Relaxed point defects in Al5PSi18C20N4 (Pm)

Each is one defect in a periodic cell, named by the atoms that it adds and removes. Nearby atoms may have rearranged, and its site needn't be the most stable one. Unless it was free, the lattice is the bulk crystal's, which may come from another functional.

Al in place of one N atom (Al21C80N15P4Si72, charge +4), relaxed in r2SCAN:
192
Lattice="10.667 -6.17 -0.0006 10.667 6.17 -0.0006 -0.0088 0 15.1339" pbc="T T T"
C 10.662 -3.081 1.803
C 15.998 -3.078 1.793
C 10.662 3.083 1.805
C 15.998 3.079 1.794
C 13.345 -4.611 1.882
C 8 -1.54 1.872
C 13.34 -1.534 1.862
C 18.663 -1.536 1.864
C 8.001 1.542 1.872
C 13.34 1.536 1.863
C 18.663 1.538 1.863
C 13.345 4.613 1.883
C 10.663 -6.169 1.994
C 5.337 0.001 1.958
C 10.673 0 1.957
C 16.005 0.001 1.956
Si 1.773 0.001 2.246
Si 7.121 -3.086 2.443
Si 12.452 -3.056 2.431
Si 4.47 -1.535 2.446
Si 4.47 1.536 2.445
Si 7.121 3.087 2.443
Si 12.452 3.058 2.434
Si 9.754 -4.623 2.451
Si 9.773 -1.515 2.469
Si 15.114 -1.517 2.468
Si 7.107 0.001 2.479
Si 12.438 0 2.471
Si 17.763 0.001 2.482
Si 9.774 1.515 2.468
Si 15.114 1.518 2.468
Si 9.755 4.625 2.453
N 9.722 -4.591 4.243
N 7.087 -3.095 4.225
N 12.438 -3.035 4.22
N 4.476 -1.596 4.24
N 4.476 1.597 4.238
N 12.437 3.035 4.223
N 7.086 3.095 4.225
N 9.722 4.59 4.245
N 9.775 -1.561 4.258
N 15.108 -1.56 4.252
N 7.123 0 4.271
N 12.474 -0.002 4.259
N 17.791 0 4.268
N 9.775 1.562 4.258
N 15.108 1.56 4.253
Al 3.893 0.001 4.932
Al 11.379 -4.327 4.956
Al 8.826 -3.051 4.971
Al 14.222 -3.065 4.97
Al 6.269 -1.567 4.967
Al 11.552 -1.484 4.964
Al 16.882 -1.533 4.965
Al 8.896 0 4.972
Al 14.243 0 4.966
Al 19.541 0 4.97
Al 11.552 1.479 4.964
Al 16.882 1.533 4.965
Al 6.268 1.566 4.966
Al 8.823 3.05 4.97
Al 14.222 3.065 4.971
Al 11.371 4.315 4.968
Al 1.779 -0.001 6.148
C 11.565 -4.646 6.946
C 8.885 -3.091 6.93
C 14.231 -3.063 6.934
C 6.218 -1.547 6.927
C 11.561 -1.546 6.925
C 16.89 -1.542 6.926
C 3.539 -0.001 6.937
C 8.892 0 6.93
C 14.229 0 6.926
C 19.536 0 6.933
C 6.218 1.547 6.926
C 11.562 1.546 6.925
C 16.89 1.542 6.926
C 8.886 3.091 6.93
C 14.231 3.062 6.935
C 11.566 4.644 6.948
Si 10.66 -0.001 7.55
Si 16.003 0 7.546
Si 16.016 -3.07 7.553
Si 10.636 -3.033 7.565
Si 8.003 -1.534 7.551
Si 13.339 -1.518 7.554
Si 18.645 -1.548 7.555
Si 5.39 0 7.559
Si 8.003 1.533 7.551
Si 13.339 1.517 7.554
Si 18.646 1.547 7.555
Si 10.635 3.031 7.568
Si 16.016 3.069 7.554
Si 13.402 -4.51 7.661
Si 21.198 0 7.666
Si 13.403 4.509 7.664
C 5.327 0 9.446
C 10.669 0 9.449
C 16.003 -0.001 9.448
C 5.331 -3.087 9.458
C 10.669 -3.091 9.454
C 2.671 -1.547 9.497
C 7.999 -1.54 9.452
C 13.335 -1.538 9.455
C 18.665 -1.538 9.456
C -0.005 -0.001 9.497
C 2.671 1.546 9.494
C 7.999 1.539 9.452
C 13.335 1.537 9.455
C 18.665 1.537 9.456
C 5.332 3.086 9.457
C 10.669 3.09 9.455
Si 11.551 -4.619 10.096
Si 8.874 -3.087 10.064
Si 14.23 -3.06 10.088
Si 6.225 -1.548 10.07
Si 11.562 -1.534 10.07
Si 16.886 -1.536 10.07
Si 3.575 0 10.099
Si 8.896 0 10.072
Si 14.236 0 10.074
Si 19.535 0 10.099
Si 6.225 1.547 10.069
Si 11.562 1.533 10.071
Si 16.886 1.536 10.07
Si 8.874 3.086 10.065
Si 14.231 3.059 10.089
Si 11.551 4.619 10.098
C 11.555 -4.629 11.98
C 8.876 -3.085 11.955
C 14.211 -3.08 11.966
C 6.222 -1.538 11.966
C 11.555 -1.539 11.966
C 16.89 -1.539 11.967
C 3.573 0 11.987
C 8.905 0 11.973
C 14.239 0 11.974
C 19.568 0 11.988
C 6.222 1.538 11.966
C 11.555 1.539 11.966
C 16.89 1.539 11.967
C 8.876 3.085 11.955
C 14.211 3.08 11.967
C 11.555 4.629 11.981
Si 9.772 -4.609 12.583
Si 7.094 -3.086 12.564
Si 12.431 -3.077 12.568
Si 4.45 -1.563 12.579
Si 9.778 -1.557 12.575
Si 15.116 -1.551 12.581
Si 1.794 0.001 12.59
Si 7.131 0 12.586
Si 12.464 0 12.585
Si 17.789 0 12.592
Si 4.45 1.563 12.579
Si 9.778 1.557 12.575
Si 15.116 1.552 12.581
Si 7.094 3.086 12.564
Si 12.431 3.078 12.57
Si 9.772 4.609 12.583
C 12.547 0 14.448
C 9.765 -4.515 14.488
C 7.024 -3.084 14.5
C 12.357 -3.08 14.505
C 4.438 -1.654 14.482
C 9.766 -1.652 14.477
C 15.102 -1.65 14.478
C 1.883 0.001 14.467
C 7.218 0 14.451
C 17.881 0 14.453
C 4.438 1.655 14.482
C 9.766 1.652 14.477
C 15.102 1.65 14.478
C 7.024 3.085 14.5
C 12.356 3.081 14.507
C 9.764 4.516 14.489
Si 13.338 -4.613 15.067
P 10.626 -3.078 15.068
P 15.967 -3.076 15.065
Si 7.996 -1.542 15.094
Si 13.335 -1.535 15.09
Si 18.655 -1.542 15.091
Al 0.011 0.001 15.081
Al 5.364 0.001 15.098
Al 10.69 0 15.102
Al 16.024 0.001 15.106
Si 7.996 1.543 15.094
Si 13.335 1.535 15.09
Si 18.654 1.543 15.09
P 10.626 3.078 15.069
P 15.967 3.077 15.066
Si 13.338 4.614 15.068

Al in place of one N atom (Al21C80N15P4Si72, charge -2), relaxed in r2SCAN:
192
Lattice="10.667 -6.17 -0.0006 10.667 6.17 -0.0006 -0.0088 0 15.1339" pbc="T T T"
C 10.62 -3.085 1.72
C 5.332 -3.086 1.809
C 13.372 -1.487 1.798
C 2.706 1.485 1.797
C 5.335 3.085 1.804
C 10.663 3.085 1.815
C 8.004 -4.631 1.869
C 2.67 -1.544 1.871
C 8.004 -1.54 1.869
C 18.671 -1.539 1.884
C 8.003 1.538 1.885
C 13.337 1.543 1.871
C 0.007 -0.003 1.959
C 5.345 -0.007 1.952
C 10.674 0.003 1.958
C 16.012 0.006 1.952
Si 12.455 -3.087 2.268
Si 9.79 -4.648 2.49
Si 7.131 -3.086 2.468
Si 4.445 -1.519 2.484
Si 9.789 -1.522 2.49
Si 15.115 -1.522 2.485
Si 1.77 0.003 2.504
Si 7.1 -0.009 2.497
Si 12.436 -0.004 2.505
Si 17.767 0.008 2.497
Si 4.448 1.521 2.484
Si 9.782 1.519 2.489
Si 15.111 1.517 2.484
Si 7.123 3.085 2.473
Si 12.464 3.084 2.467
Si 9.782 4.651 2.489
N 7.101 -3.085 4.242
N 12.433 3.085 4.24
N 9.65 -4.699 4.253
N 4.442 -1.558 4.261
N 9.648 -1.47 4.253
N 15.234 -1.509 4.251
N 1.785 -0.146 4.27
N 7.118 -0.001 4.277
N 17.785 0.001 4.277
N 12.45 0.146 4.27
N 4.568 1.507 4.251
N 9.766 1.577 4.27
N 15.109 1.556 4.261
N 7.117 3.085 4.252
N 9.767 4.593 4.271
Al 12.395 -3.084 4.426
Al 8.94 -3.085 4.972
Al 6.221 -1.547 4.97
Al 16.936 -1.525 4.986
Al 3.541 0.044 4.969
Al 8.851 0.037 4.99
Al 14.207 -0.047 4.969
Al 19.519 -0.037 4.989
Al 6.269 1.524 4.987
Al 16.888 1.545 4.97
Al 11.547 1.597 4.987
Al 8.878 3.085 4.994
Al 14.217 3.084 4.972
Al 11.548 4.572 4.987
Al 11.387 -4.929 5.108
Al 14.517 -3.088 5.097
Al 11.383 -1.242 5.111
C 8.889 -3.085 6.942
C 6.224 -1.543 6.938
C 3.56 0.002 6.938
C 14.227 -0.001 6.938
C 16.891 1.543 6.937
C 14.218 3.085 6.939
C 16.9 -1.546 6.956
C 8.89 0.012 6.958
C 19.557 -0.011 6.957
C 6.232 1.547 6.956
C 11.549 1.553 6.957
C 8.886 3.085 6.959
C 11.549 4.618 6.957
C 11.528 -4.682 7.063
C 14.278 -3.084 7.057
C 11.528 -1.485 7.065
Si 8.003 -4.629 7.545
Si 5.333 -3.085 7.54
Si 2.666 -1.538 7.545
Si 8.003 -1.541 7.545
Si 5.334 0.001 7.544
Si 16.001 -0.001 7.543
Si 13.333 1.538 7.544
Si 10.669 -3.084 7.551
Si 13.334 -1.54 7.554
Si 10.654 0.027 7.608
Si 2.668 1.54 7.554
Si 7.999 1.542 7.565
Si 5.358 3.085 7.604
Si 10.664 3.085 7.565
Si 8 4.628 7.565
Si 10.654 6.144 7.606
C 5.331 -3.085 9.46
C 10.661 -3.085 9.475
C 2.663 -1.539 9.462
C 8 -1.536 9.462
C 13.335 -1.536 9.473
C 5.337 0.002 9.459
C 10.654 0.025 9.502
C 16.004 -0.003 9.459
C 2.668 1.535 9.474
C 7.999 1.542 9.472
C 13.33 1.538 9.462
C 18.667 1.536 9.461
C 5.356 3.085 9.505
C 10.661 3.085 9.475
C 7.999 4.627 9.473
C 10.654 6.145 9.501
Si 11.552 -4.634 10.065
Si 8.883 -3.085 10.059
Si 14.219 -3.085 10.059
Si 6.223 -1.539 10.065
Si 11.552 -1.536 10.065
Si 16.895 -1.539 10.082
Si 3.562 0.001 10.071
Si 8.889 0.007 10.085
Si 14.229 -0.002 10.07
Si 19.556 -0.007 10.085
Si 6.228 1.539 10.082
Si 11.552 1.548 10.083
Si 16.889 1.539 10.064
Si 8.881 3.085 10.072
Si 14.214 3.085 10.058
Si 11.552 4.622 10.082
C 11.553 -4.634 11.968
C 8.871 -3.085 11.954
C 14.208 -3.085 11.954
C 6.221 -1.539 11.972
C 11.553 -1.537 11.968
C 16.893 -1.536 11.979
C 3.572 -0.002 11.978
C 8.895 0.004 11.984
C 14.239 0.001 11.977
C 19.562 -0.004 11.984
C 6.226 1.535 11.98
C 11.555 1.547 11.979
C 16.888 1.539 11.972
C 8.874 3.085 11.968
C 14.207 3.085 11.957
C 11.556 4.623 11.979
Si 9.773 -4.617 12.572
Si 7.095 -3.085 12.571
Si 12.426 -3.085 12.565
Si 4.443 -1.559 12.582
Si 9.773 -1.553 12.571
Si 15.113 -1.562 12.575
Si 1.791 -0.004 12.585
Si 7.126 0 12.602
Si 12.458 0.003 12.585
Si 17.793 0.001 12.601
Si 4.446 1.562 12.576
Si 9.777 1.559 12.589
Si 15.11 1.558 12.581
Si 7.095 3.085 12.579
Si 12.43 3.085 12.581
Si 9.777 4.612 12.588
C 1.874 -0.013 14.435
C 12.541 0.012 14.434
C 9.754 -4.528 14.453
C 7.022 -3.085 14.502
C 12.352 -3.085 14.489
C 4.431 -1.655 14.479
C 15.11 -1.655 14.461
C 9.754 -1.642 14.453
C 7.211 0.001 14.462
C 17.877 -0.002 14.461
C 4.444 1.655 14.461
C 9.765 1.653 14.489
C 15.098 1.654 14.478
C 7.028 3.085 14.512
C 12.357 3.085 14.511
C 9.765 4.517 14.489
P 10.596 -3.085 15.043
Si 7.995 -4.629 15.106
P 15.961 -3.085 15.074
Si 2.662 -1.541 15.109
Si 7.995 -1.541 15.107
Si 13.341 -1.519 15.076
Al 0.024 0.007 15.115
Al 5.351 0.001 15.117
Al 10.691 -0.006 15.114
Al 16.017 -0.001 15.117
Si 2.674 1.519 15.076
Si 7.995 1.54 15.114
Si 13.329 1.54 15.109
P 10.63 3.085 15.088
P 15.962 3.084 15.083
Si 7.996 4.63 15.114

Al in place of one N atom (Al21C80N15P4Si72, charge -4), loosely relaxed in r2SCAN:
192
Lattice="10.667 -6.17 -0.0006 10.667 6.17 -0.0006 -0.0088 0 15.1339" pbc="T T T"
Al 0.057 0.02 0
Al 5.361 0.026 0.01
C 16.196 -2.756 1.706
C 13.277 -4.635 1.842
C 5.339 -3.06 1.811
C 10.698 -3.046 1.814
C 18.775 -1.409 1.815
C 10.672 3.108 1.811
C 8.041 -4.564 1.878
C 8.02 -1.495 1.882
C 13.363 -1.507 1.857
C 5.367 -0.075 1.937
C 16.059 0.14 1.921
C 8.018 1.582 1.855
C 13.348 1.555 1.882
C 13.327 4.619 1.869
C 10.705 -6.138 1.974
C 10.687 0.026 1.972
Si 7.27 3.224 2.322
Si 15.152 -1.356 2.359
Si 9.817 -4.614 2.492
Si 12.508 -3.083 2.483
Si 7.133 -3.035 2.473
Si 4.429 -1.525 2.518
Si 9.79 -1.502 2.496
Si 1.799 -0.003 2.544
Si 7.087 0.04 2.52
Si 12.453 0.009 2.501
Si 17.813 0.075 2.48
Si 9.777 1.542 2.486
Si 15.126 1.581 2.494
Si 12.46 3.094 2.473
Si 9.823 4.699 2.487
Si 4.18 1.071 2.865
Al 5.255 2.863 3.671
N 7.118 3.262 4.094
N 12.371 -3.056 4.244
N 15.21 -1.524 4.155
N 9.794 -4.587 4.272
N 7.092 -3.054 4.25
N 4.405 -1.724 4.261
N 9.782 -1.548 4.276
N 1.683 -0.097 4.305
N 7.19 -0.032 4.28
N 12.469 -0.013 4.283
N 17.831 0.073 4.268
N 15.104 1.519 4.273
N 9.761 1.567 4.266
N 12.4 3.043 4.252
N 9.75 4.598 4.263
Al 3.576 0.017 4.939
Al 8.815 3.078 4.949
Al 11.602 -4.669 4.982
Al 8.879 -3.07 4.973
Al 6.14 -1.507 4.977
Al 11.554 -1.549 4.984
Al 16.948 -1.436 5.009
Al 14.252 -0.069 4.959
Al 8.897 0.001 4.985
Al 19.601 0.021 4.968
Al 11.536 1.516 4.983
Al 16.883 1.581 4.971
Al 14.182 3.024 4.993
Al 11.517 4.582 4.995
Al 14.08 -3.464 5.145
Al 5.905 1.159 5.174
C 8.877 -3.092 6.944
C 14.219 -0.025 6.937
C 19.55 -0.011 6.938
C 11.54 1.521 6.949
C 16.88 1.531 6.941
C 8.861 3.065 6.933
C 11.538 -4.641 6.959
C 6.213 -1.569 6.96
C 11.546 -1.553 6.954
C 16.886 -1.549 6.953
C 3.519 -0.053 6.996
C 8.885 -0.012 6.954
C 14.199 3.053 6.959
C 11.534 4.595 6.959
C 14.18 -3.079 7.059
C 6.233 1.506 7.066
Si 10.659 -3.099 7.55
Si 15.991 -0.012 7.549
Si 13.32 1.515 7.548
Si 18.659 1.534 7.541
Si 5.317 3.062 7.539
Si 10.644 3.065 7.544
Si 15.984 3.071 7.547
Si 7.994 4.615 7.549
Si 10.661 6.154 7.544
Si 7.984 -1.551 7.551
Si 13.317 -1.553 7.577
Si 5.301 -0.037 7.569
Si 10.655 -0.02 7.553
Si 2.65 1.503 7.566
Si 7.986 1.52 7.573
Si 13.311 4.6 7.564
C 10.657 -3.092 9.471
C 7.991 -1.546 9.47
C 13.318 -1.532 9.488
C 5.318 -0.022 9.484
C 10.659 -0.011 9.465
C 15.992 -0.006 9.461
C 2.654 1.521 9.486
C 8.005 1.53 9.486
C 13.323 1.524 9.462
C 18.66 1.532 9.459
C 5.326 3.083 9.471
C 10.651 3.07 9.462
C 15.986 3.073 9.467
C 7.996 4.621 9.463
C 13.317 4.606 9.48
C 10.661 6.158 9.46
Si 11.55 -4.639 10.077
Si 8.876 -3.09 10.068
Si 14.207 -3.093 10.063
Si 6.211 -1.549 10.079
Si 11.548 -1.544 10.081
Si 16.882 -1.549 10.069
Si 3.55 -0.016 10.088
Si 8.89 -0.006 10.084
Si 14.218 -0.004 10.083
Si 19.559 -0.007 10.07
Si 6.212 1.531 10.067
Si 11.546 1.531 10.068
Si 16.88 1.536 10.068
Si 8.878 3.075 10.071
Si 14.203 3.073 10.068
Si 11.547 4.615 10.069
C 11.552 -4.631 11.975
C 8.873 -3.084 11.966
C 14.207 -3.082 11.959
C 6.22 -1.54 11.979
C 11.551 -1.538 11.978
C 16.89 -1.531 11.968
C 3.57 0.003 11.991
C 8.904 -0.001 11.988
C 14.237 0.008 11.983
C 19.573 0.004 11.974
C 6.221 1.544 11.97
C 11.555 1.541 11.967
C 16.888 1.546 11.968
C 8.879 3.092 11.96
C 14.208 3.086 11.96
C 11.555 4.632 11.966
Si 9.783 -4.609 12.593
Si 7.092 -3.078 12.582
Si 12.429 -3.084 12.575
Si 4.442 -1.554 12.596
Si 9.778 -1.555 12.598
Si 15.109 -1.555 12.583
Si 1.796 0 12.6
Si 7.123 0.007 12.594
Si 12.458 0.005 12.595
Si 17.796 0.009 12.581
Si 4.447 1.569 12.608
Si 9.781 1.562 12.585
Si 15.112 1.568 12.589
Si 7.097 3.089 12.57
Si 12.427 3.088 12.569
Si 9.788 4.618 12.582
C 1.892 0.006 14.45
C 17.894 0.03 14.437
C 9.777 -4.506 14.487
C 7.025 -3.068 14.511
C 12.363 -3.073 14.497
C 4.431 -1.639 14.483
C 9.767 -1.64 14.491
C 15.101 -1.625 14.463
C 7.215 0.016 14.45
C 12.547 0.014 14.456
C 4.447 1.686 14.502
C 9.775 1.664 14.479
C 15.101 1.672 14.477
C 7.049 3.109 14.483
C 12.361 3.089 14.5
C 9.792 4.538 14.468
Si 8.011 -4.599 15.114
P 5.296 -3.064 15.096
P 10.644 -3.069 15.092
P 15.996 -3.031 15.114
Si 2.664 -1.531 15.115
Si 7.995 -1.517 15.123
Si 13.337 -1.532 15.093
Si 18.694 -1.498 15.076
Al 10.693 0.014 15.122
Al 16.04 0.03 15.091
Si 2.674 1.552 15.132
Si 8 1.559 15.092
Si 13.338 1.554 15.111
P 10.635 3.102 15.079

Al in place of one N atom (Al21C80N15P4Si72, charge +3, atomic moments summing to 0.4 μB), relaxed in r2SCAN:
192
Lattice="10.667 -6.17 -0.0006 10.667 6.17 -0.0006 -0.0088 0 15.1339" pbc="T T T"
C 13.368 -4.588 1.84
C 10.669 -3.08 1.805
C 16.016 -3.066 1.784
C 10.668 3.083 1.806
C 16.015 3.07 1.786
C 13.366 4.595 1.847
C 8.013 -4.636 1.866
C 8.005 -1.54 1.871
C 13.343 -1.531 1.866
C 18.68 -1.53 1.866
C 8.005 1.543 1.872
C 13.342 1.536 1.868
C 0.064 0.002 2.041
C 5.34 0.002 1.953
C 10.676 0.001 1.959
C 16.012 0.002 1.957
Si 7.132 -3.089 2.445
Si 12.464 -3.067 2.427
Si 4.474 -1.549 2.429
Si 1.887 0.007 2.429
Si 4.475 1.554 2.427
Si 7.132 3.092 2.445
Si 12.461 3.072 2.431
Si 9.779 -4.636 2.46
Si 9.778 -1.517 2.47
Si 15.118 -1.515 2.467
Si 7.107 0.001 2.48
Si 12.44 0.002 2.475
Si 17.772 0.002 2.484
Si 9.778 1.519 2.47
Si 15.118 1.519 2.468
Si 9.78 4.639 2.463
N 9.703 -4.579 4.249
N 7.079 -3.086 4.226
N 12.427 -3.063 4.223
N 4.47 -1.606 4.223
N 4.473 1.611 4.22
N 7.078 3.087 4.226
N 12.425 3.061 4.227
N 9.772 -1.559 4.259
N 15.105 -1.558 4.252
N 7.119 0 4.27
N 12.468 -0.001 4.264
N 17.789 0.001 4.271
N 9.771 1.558 4.259
N 15.104 1.561 4.253
N 9.698 4.576 4.25
Al 3.702 0.004 4.727
Al 11.374 -4.386 4.956
Al 14.218 -3.07 4.965
Al 8.82 -3.047 4.974
Al 6.236 -1.551 4.963
Al 11.548 -1.499 4.964
Al 16.881 -1.536 4.963
Al 8.89 -0.001 4.97
Al 14.239 0.001 4.966
Al 19.546 -0.001 4.971
Al 11.548 1.493 4.964
Al 16.881 1.538 4.964
Al 6.236 1.552 4.961
Al 8.815 3.044 4.973
Al 14.216 3.073 4.966
Al 11.359 4.367 4.976
Al 1.73 -0.008 6.19
C 8.88 -3.089 6.936
C 14.227 -3.06 6.932
C 6.21 -1.549 6.924
C 11.556 -1.547 6.927
C 16.887 -1.543 6.926
C 3.516 -0.001 6.888
C 8.887 -0.002 6.93
C 14.226 -0.001 6.927
C 19.531 -0.001 6.939
C 6.211 1.546 6.922
C 11.557 1.544 6.928
C 16.886 1.541 6.927
C 8.88 3.086 6.936
C 14.227 3.058 6.933
C 11.556 -4.627 6.975
C 11.553 4.619 6.985
Si 16.011 -3.072 7.548
Si 7.993 -1.535 7.549
Si 5.361 -0.001 7.526
Si 10.656 -0.001 7.547
Si 16 -0.002 7.544
Si 7.994 1.531 7.549
Si 16.011 3.069 7.549
Si 10.633 -3.036 7.571
Si 18.642 -1.551 7.556
Si 13.334 -1.52 7.552
Si 13.334 1.517 7.553
Si 18.642 1.548 7.556
Si 10.632 3.031 7.576
Si 13.395 -4.512 7.653
Si 21.186 -0.002 7.684
Si 13.396 4.507 7.657
C 5.321 -0.001 9.428
C 10.667 -0.002 9.448
C 16.001 -0.001 9.448
C 10.663 -3.087 9.461
C 2.671 -1.546 9.495
C 7.996 -1.54 9.452
C 13.332 -1.538 9.454
C 18.664 -1.539 9.46
C 2.671 1.544 9.493
C 7.996 1.537 9.452
C 13.332 1.536 9.455
C 18.664 1.536 9.46
C 5.33 3.087 9.454
C 10.663 3.083 9.464
C 15.997 3.08 9.455
C 10.658 6.169 9.509
Si 11.549 -4.616 10.098
Si 8.873 -3.086 10.069
Si 14.229 -3.062 10.085
Si 6.221 -1.546 10.061
Si 11.558 -1.533 10.072
Si 16.885 -1.537 10.07
Si 3.576 -0.001 10.095
Si 8.894 -0.001 10.07
Si 14.234 -0.001 10.072
Si 19.533 -0.001 10.108
Si 6.221 1.544 10.061
Si 11.558 1.531 10.073
Si 16.885 1.535 10.07
Si 8.872 3.083 10.069
Si 14.229 3.06 10.086
Si 11.549 4.614 10.098
C 11.559 -4.629 11.98
C 8.879 -3.087 11.96
C 14.212 -3.08 11.963
C 6.225 -1.537 11.959
C 11.557 -1.538 11.966
C 16.891 -1.538 11.967
C 3.577 0 11.981
C 8.908 0 11.972
C 14.24 0 11.973
C 19.569 0 11.994
C 6.225 1.538 11.959
C 11.557 1.537 11.967
C 16.89 1.538 11.967
C 8.879 3.086 11.96
C 14.212 3.08 11.964
C 11.559 4.629 11.98
Si 9.779 -4.612 12.591
Si 7.097 -3.085 12.564
Si 12.431 -3.076 12.57
Si 4.454 -1.562 12.577
Si 9.78 -1.557 12.578
Si 15.116 -1.552 12.58
Si 1.8 0 12.594
Si 7.133 0 12.584
Si 12.466 0 12.588
Si 17.791 0 12.596
Si 4.454 1.563 12.576
Si 9.78 1.557 12.578
Si 15.116 1.552 12.581
Si 7.098 3.086 12.564
Si 12.432 3.077 12.571
Si 9.779 4.613 12.591
C 7.222 0.001 14.449
C 9.778 -4.524 14.496
C 7.032 -3.085 14.497
C 12.36 -3.077 14.498
C 4.446 -1.656 14.473
C 9.77 -1.652 14.478
C 15.105 -1.647 14.475
C 1.897 0.002 14.456
C 12.551 0.001 14.451
C 17.884 0.001 14.455
C 15.105 1.649 14.476
C 4.446 1.658 14.472
C 9.771 1.654 14.479
C 7.032 3.088 14.496
C 12.36 3.08 14.5
C 9.778 4.525 14.496
Si 7.999 -4.629 15.095
Si 13.344 -4.613 15.07
P 10.633 -3.08 15.071
P 15.974 -3.074 15.061
Si 2.676 -1.553 15.073
Si 8.001 -1.541 15.095
Si 13.338 -1.536 15.092
Al 0.05 0.001 15.13
Al 5.365 0.002 15.096
Al 10.693 0.001 15.105
Al 16.028 0.001 15.108
Si 8 1.544 15.095
Si 13.337 1.539 15.093
P 10.634 3.082 15.072
P 15.973 3.077 15.062
Si 8 4.632 15.095

Al in place of one N atom (Al21C80N15P4Si72, charge +1, atomic moments summing to 0.4 μB), loosely relaxed in r2SCAN:
192
Lattice="10.667 -6.17 -0.0006 10.667 6.17 -0.0006 -0.0088 0 15.1339" pbc="T T T"
Al 5.337 0.045 0.012
C 16.031 -2.963 1.683
C 13.224 -4.596 1.781
C 5.32 -3.062 1.82
C 10.632 -3.056 1.804
C 10.653 3.103 1.815
C 7.994 -4.605 1.879
C 2.644 -1.524 1.887
C 7.979 -1.515 1.891
C 13.33 -1.527 1.862
C 18.67 -1.51 1.868
C 16.004 0.038 1.95
C 7.997 1.575 1.881
C 13.327 1.553 1.882
C 10.662 -6.148 1.958
C 10.663 0.016 1.963
C 5.282 0.084 2.091
Si 4.309 1.813 2.242
Si 12.418 -3.061 2.444
Si 9.769 -4.629 2.482
Si 7.112 -3.071 2.477
Si 4.395 -1.547 2.502
Si 9.768 -1.503 2.483
Si 15.115 -1.479 2.456
Si 1.75 0.014 2.502
Si 7.132 0.041 2.482
Si 12.43 0.006 2.491
Si 17.764 0.025 2.49
Si 9.78 1.539 2.483
Si 15.102 1.533 2.49
Si 7.129 3.126 2.459
Si 12.442 3.088 2.473
Si 9.775 4.673 2.474
Al 5.025 0.748 4.016
N 12.447 -3.121 4.217
N 15.14 -1.591 4.23
N 7.204 3.181 4.242
N 9.773 -4.595 4.261
N 7.095 -3.08 4.253
N 4.427 -1.68 4.281
N 9.785 -1.568 4.263
N 1.723 -0.039 4.288
N 7.113 0.023 4.298
N 12.467 -0.026 4.272
N 17.798 0.023 4.271
N 15.106 1.514 4.268
N 9.779 1.558 4.267
N 12.417 3.062 4.252
N 9.788 4.636 4.253
Al 14.304 -3.22 4.849
Al 11.551 -4.634 4.98
Al 8.881 -3.087 4.991
Al 6.215 -1.591 5.038
Al 11.584 -1.576 4.975
Al 16.9 -1.508 4.974
Al 14.241 -0.055 4.975
Al 8.942 -0.021 4.999
Al 19.566 0.018 4.978
Al 11.564 1.507 4.984
Al 16.884 1.538 4.984
Al 14.192 2.991 5.009
Al 8.969 3.13 4.98
Al 11.522 4.595 4.986
Al 3.353 -0.254 5.203
Al 6.648 1.733 5.278
C 11.556 -4.643 6.94
C 8.881 -3.091 6.948
C 14.245 -3.144 6.883
C 11.56 -1.567 6.932
C 16.892 -1.56 6.936
C 14.23 -0.026 6.932
C 19.559 -0.01 6.937
C 11.557 1.522 6.942
C 16.886 1.536 6.943
C 8.879 3.062 6.944
C 11.556 4.605 6.949
C 6.217 -1.554 6.974
C 8.893 -0.011 6.957
C 14.21 3.062 6.966
C 3.529 -0.062 7.087
C 6.261 1.532 7.11
Si 10.664 -3.101 7.548
Si 13.345 -1.579 7.515
Si 16.003 -0.012 7.546
Si 7.999 -1.553 7.571
Si 5.329 -0.023 7.596
Si 10.679 -0.023 7.553
Si 2.661 1.52 7.566
Si 8.04 1.521 7.64
Si 13.332 1.51 7.557
Si 18.664 1.532 7.551
Si 5.33 3.081 7.577
Si 10.668 3.063 7.555
Si 15.992 3.068 7.571
Si 7.999 4.623 7.552
Si 13.312 4.578 7.626
Si 10.666 6.157 7.552
C 13.335 -1.556 9.439
C 10.659 -3.092 9.459
C 15.99 -3.082 9.48
C 7.996 -1.541 9.478
C 5.333 -0.009 9.491
C 10.667 -0.009 9.46
C 16.001 -0.003 9.452
C 2.661 1.538 9.472
C 8.019 1.533 9.515
C 13.328 1.528 9.464
C 18.663 1.535 9.461
C 10.662 3.076 9.462
C 15.991 3.081 9.48
C 8 4.624 9.46
C 13.318 4.604 9.509
C 10.667 6.161 9.459
Si 11.549 -4.633 10.067
Si 8.879 -3.089 10.066
Si 14.209 -3.089 10.068
Si 6.218 -1.545 10.09
Si 11.555 -1.548 10.056
Si 16.888 -1.538 10.067
Si 3.554 -0.008 10.082
Si 8.901 -0.009 10.099
Si 14.226 -0.008 10.058
Si 19.561 -0.002 10.071
Si 6.22 1.539 10.08
Si 11.552 1.534 10.07
Si 16.886 1.537 10.072
Si 8.89 3.088 10.078
Si 14.21 3.071 10.087
Si 11.543 4.619 10.082
C 11.547 -4.625 11.97
C 8.868 -3.079 11.964
C 14.198 -3.075 11.959
C 6.215 -1.532 11.994
C 11.547 -1.528 11.961
C 16.886 -1.527 11.966
C 3.563 0.009 11.989
C 8.896 0.005 12.005
C 14.228 0.012 11.964
C 19.567 0.007 11.981
C 11.548 1.547 11.975
C 16.883 1.546 11.978
C 6.216 1.55 11.982
C 8.877 3.098 11.964
C 14.203 3.092 11.983
C 11.543 4.634 11.978
Si 9.771 -4.604 12.58
Si 7.089 -3.078 12.578
Si 12.414 -3.07 12.555
Si 9.771 -1.551 12.584
Si 4.437 -1.544 12.597
Si 15.1 -1.538 12.555
Si 1.783 0.002 12.582
Si 7.114 0.013 12.608
Si 12.455 0.01 12.584
Si 17.792 0.01 12.59
Si 4.436 1.57 12.576
Si 9.773 1.57 12.586
Si 15.106 1.566 12.584
Si 7.1 3.099 12.556
Si 12.419 3.093 12.577
Si 9.773 4.622 12.587
C 15.086 -1.607 14.439
C 1.868 0.006 14.438
C 9.757 -4.499 14.484
C 7.014 -3.067 14.518
C 12.334 -3.053 14.48
C 4.425 -1.62 14.518
C 9.749 -1.632 14.487
C 7.188 0.025 14.49
C 12.539 0.021 14.453
C 17.878 0.021 14.455
C 4.419 1.693 14.49
C 9.758 1.671 14.49
C 15.09 1.676 14.488
C 7.034 3.113 14.475
C 12.348 3.099 14.515
C 9.764 4.536 14.489
Si 13.277 -4.599 15.043
P 15.977 -3.013 15.008
Al 10.682 -6.149 15.112
Si 7.989 -4.609 15.107
P 10.611 -3.063 15.073
Si 2.645 -1.525 15.108
Si 7.982 -1.524 15.11
Si 13.322 -1.522 15.084
Si 18.663 -1.516 15.096
Al 10.681 0.018 15.111
Al 16.018 0.028 15.102
Si 7.988 1.573 15.099
Si 13.321 1.559 15.107
P 10.621 3.103 15.083
P 15.954 3.103 15.087
